Relaxed point defects in Ga2Se3 (Cc)

Each is one defect in a periodic cell, named by the atoms that it adds and removes. Nearby atoms may have rearranged, and its site needn't be the most stable one. Unless it was free, the lattice is the bulk crystal's, which may come from another functional.

One interstitial Cu atom (CuGa28Se42), relaxed in r2SCAN with the lattice free:
71
Lattice="-0.0002 -11.8225 0.0012 11.3894 -0.0004 6.3972 -0.8107 17.7325 12.7713" pbc="T T T"
Se 0.128 -6.915 2.27
Se 3.528 -1.016 2.259
Se 3.553 -8.887 2.438
Se 3.639 -4.976 2.411
Se 0.14 -3.039 2.449
Se 0.205 0.926 2.407
Ga 2.273 -6.877 3.181
Ga 2.479 -2.956 3.212
Cu 2.499 0.907 3.267
Se 9.183 -10.852 5.523
Se 5.827 -4.931 5.486
Se 9.333 -6.852 5.614
Se 5.966 -0.954 5.609
Se 2.417 0.912 5.646
Se 2.599 4.975 5.607
Se 2.47 -2.892 5.662
Se 9.202 -2.898 5.655
Se 5.837 3.019 5.656
Ga 8.213 -8.895 6.396
Ga 7.997 -4.924 6.363
Ga 4.833 -3.009 6.393
Ga 4.683 0.987 6.374
Ga 1.431 2.966 6.39
Ga 1.247 6.907 6.369
Se 1.404 -1.004 8.706
Se 8.143 -1.009 8.698
Se 4.774 4.906 8.681
Se 8.284 -4.995 8.805
Se 4.79 -3.046 8.849
Se 4.918 0.916 8.812
Se 1.422 2.869 8.843
Se 1.549 6.826 8.803
Se 8.152 2.875 8.851
Ga 0.209 4.894 9.543
Ga 7.152 -2.952 9.579
Ga 10.298 -1.055 9.59
Ga 3.584 -1.021 9.552
Ga 3.786 2.972 9.573
Ga 10.496 3.014 9.604
Ga 6.944 4.903 9.551
Ga 0.408 8.872 9.561
Se 7.101 0.977 11.881
Se 3.731 6.855 11.898
Se 10.475 6.892 11.882
Se 0.36 12.799 11.875
Se 10.605 -0.952 12.017
Se 3.751 3.001 12.035
Se 0.508 4.958 11.988
Se 7.244 4.966 11.992
Se 0.371 8.925 12.025
Se 7.113 8.925 12.038
Se 3.876 10.871 11.997
Se 10.474 3.016 12.052
Ga 5.918 6.899 12.733
Ga 2.735 8.815 12.71
Ga 2.534 12.805 12.732
Ga 9.265 0.979 12.758
Ga 6.115 2.919 12.762
Ga 9.471 8.817 12.784
Ga -0.639 14.737 12.753
Se 9.425 4.904 15.084
Se 6.068 10.818 15.077
Se 6.223 6.826 15.182
Se 9.436 8.776 15.24
Se 9.571 12.741 15.194
Se 6.068 14.69 15.223
Ga 8.242 10.811 15.942
Ga 4.915 16.725 15.945
Ga 5.125 8.87 15.979
Ga 8.436 14.786 15.968
Ga 10.568 6.891 19.089
